Relaxed crystal structures

Cu3MoSe4 (P-43m), relaxed in r2SCAN:
{"group": "P-43m", "cell": {"a": 5.637}, "sites": [["Cu", "3c", 0, 0.5, 0.5], ["Mo", "1b", 0.5, 0.5, 0.5], ["Se", "4e", 0.2524, 0.2524, 0.2524]]}

Cu3Se2 (P-421m), relaxed in PBEsol:
{"group": "P-42_1m", "cell": {"a": 6.211, "c": 4.35}, "sites": [["Cu", "2a", 0, 0, 0], ["Cu", "4e", 0.1459, 0.6459, 0.2345], ["Se", "4e", 0.2665, 0.7665, 0.7292]]}

Cu4NiSe4 (I-42m), relaxed in r2SCAN:
{"group": "I-42m", "cell": {"a": 5.506, "c": 11.111}, "sites": [["Cu", "4c", 0, 0.5, 0], ["Cu", "4e", 0, 0, 0.2424], ["Ni", "2a", 0, 0, 0], ["Se", "8i", 0.2464, 0.2464, 0.3755]]}
